Relaxed structures: Cd(0001) on N-ended TaN(0001) (tungsten carbide structure)

The metal film is strained to fit the substrate, and the learned potential PET-MAD placed it. DFT then relaxed the substrate's upper half and the film's two nearest planes, with the rest of the film rigid.

The interface (28 Cd, 21 N and 21 Ta atoms), relaxed in r2SCAN+rVV10:
70
Lattice="1.4649 -7.6119 0 7.3246 -2.5373 0 0 0 28.9088" pbc="T T F"
Ta 4.399 -7.615 5.5
Ta 7.329 -7.615 5.5
Ta 2.934 -5.078 5.5
Ta 5.864 -5.078 5.5
Ta 1.469 -2.54 5.5
Ta 4.399 -2.54 5.5
Ta 0.004 -0.003 5.5
N 5.859 -8.457 6.962
N 1.464 -5.92 6.962
N 4.394 -5.92 6.962
N 7.324 -5.92 6.962
N 2.929 -3.382 6.962
N 5.859 -3.382 6.962
N 1.465 -0.845 6.962
Ta 4.395 -7.612 8.377
Ta 7.325 -7.612 8.377
Ta 2.93 -5.075 8.377
Ta 5.86 -5.075 8.377
Ta 1.465 -2.537 8.377
Ta 4.395 -2.537 8.377
Ta 0 0 8.377
N 5.859 -8.458 9.783
N 1.463 -5.922 9.776
N 4.394 -5.922 9.776
N 7.324 -5.925 9.78
N 2.93 -3.382 9.776
N 5.855 -3.381 9.78
N 1.469 -0.844 9.78
Ta 4.394 -7.617 11.307
Ta 7.325 -7.611 11.3
Ta 2.929 -5.076 11.313
Ta 5.856 -5.077 11.292
Ta 1.467 -2.541 11.295
Ta 4.396 -2.538 11.301
Ta 0 0 11.296
N 1.474 -5.935 12.446
N 4.402 -5.905 12.443
N 2.915 -3.386 12.447
N 5.865 -8.455 12.481
N 7.317 -5.913 12.463
N 5.868 -3.382 12.463
N 1.47 -0.853 12.459
Cd 7.247 -4.285 14.406
Cd 6.857 -7.19 14.498
Cd 4.939 -2.484 14.515
Cd 4.086 -8.252 14.588
Cd 1.779 -6.404 14.721
Cd 4.524 -5.431 14.73
Cd 2.296 -3.538 14.714
Cd 6.612 -2.76 17.506
Cd 6.2 -5.664 17.552
Cd 1.591 -2.03 17.574
Cd 5.779 -8.559 17.731
Cd 3.469 -6.749 17.678
Cd 1.172 -4.926 17.682
Cd 3.908 -3.847 17.699
Cd 4.101 -8.316 20.513
Cd 6.822 -7.229 20.513
Cd 1.799 -6.504 20.513
Cd 4.52 -5.416 20.513
Cd 7.24 -4.329 20.513
Cd 2.218 -3.604 20.513
Cd 4.938 -2.517 20.513
Cd 5.775 -8.558 23.298
Cd 3.473 -6.745 23.298
Cd 6.194 -5.658 23.298
Cd 1.171 -4.933 23.298
Cd 3.892 -3.846 23.298
Cd 6.613 -2.758 23.298
Cd 1.59 -2.033 23.298

The substrate's slab alone (21 N and 21 Ta atoms), relaxed in r2SCAN+rVV10:
42
Lattice="1.4649 -7.6119 0 7.3246 -2.5373 0 0 0 28.9088" pbc="T T F"
Ta 4.399 -7.615 5.5
Ta 7.329 -7.615 5.5
Ta 2.934 -5.078 5.5
Ta 5.864 -5.078 5.5
Ta 1.469 -2.54 5.5
Ta 4.399 -2.54 5.5
Ta 0.004 -0.003 5.5
N 5.859 -8.457 6.962
N 1.464 -5.92 6.962
N 4.394 -5.92 6.962
N 7.324 -5.92 6.962
N 2.929 -3.382 6.962
N 5.859 -3.382 6.962
N 1.465 -0.845 6.962
Ta 4.395 -7.612 8.377
Ta 7.325 -7.612 8.377
Ta 2.93 -5.075 8.377
Ta 5.86 -5.075 8.377
Ta 1.465 -2.537 8.377
Ta 4.395 -2.537 8.377
Ta 0 0 8.377
N 5.86 -8.457 9.773
N 1.465 -5.92 9.773
N 4.395 -5.92 9.773
N 7.325 -5.92 9.773
N 2.93 -3.383 9.773
N 5.86 -3.383 9.773
N 1.465 -0.846 9.773
Ta 4.393 -7.612 11.346
Ta 7.323 -7.612 11.346
Ta 2.928 -5.074 11.346
Ta 5.858 -5.074 11.346
Ta 1.463 -2.537 11.346
Ta 4.393 -2.537 11.346
Ta 7.323 -2.537 11.346
N 5.854 -8.46 12.383
N 1.46 -5.922 12.383
N 4.389 -5.922 12.383
N 7.319 -5.922 12.383
N 2.924 -3.385 12.383
N 5.854 -3.385 12.383
N 1.46 -0.848 12.383

The strained film alone (28 Cd atoms), relaxed in r2SCAN+rVV10:
28
Lattice="1.4649 -7.6119 0 7.3246 -2.5373 0 0 0 28.9088" pbc="T T F"
Cd 4.088 -8.379 14.695
Cd 6.808 -7.292 14.695
Cd 1.786 -6.567 14.695
Cd 4.506 -5.48 14.695
Cd 7.227 -4.392 14.695
Cd 2.204 -3.667 14.695
Cd 4.925 -2.58 14.696
Cd 5.763 -8.633 17.504
Cd 3.461 -6.821 17.504
Cd 6.182 -5.734 17.504
Cd 1.159 -5.009 17.504
Cd 3.88 -3.921 17.504
Cd 6.6 -2.834 17.504
Cd 1.578 -2.109 17.504
Cd 4.091 -8.384 20.232
Cd 6.811 -7.297 20.232
Cd 1.789 -6.572 20.232
Cd 4.51 -5.485 20.232
Cd 7.23 -4.397 20.232
Cd 2.208 -3.672 20.232
Cd 4.928 -2.585 20.232
Cd 5.765 -8.626 23.018
Cd 3.463 -6.814 23.018
Cd 6.184 -5.726 23.018
Cd 1.161 -5.001 23.018
Cd 3.882 -3.914 23.018
Cd 6.602 -2.826 23.018
Cd 1.58 -2.102 23.018
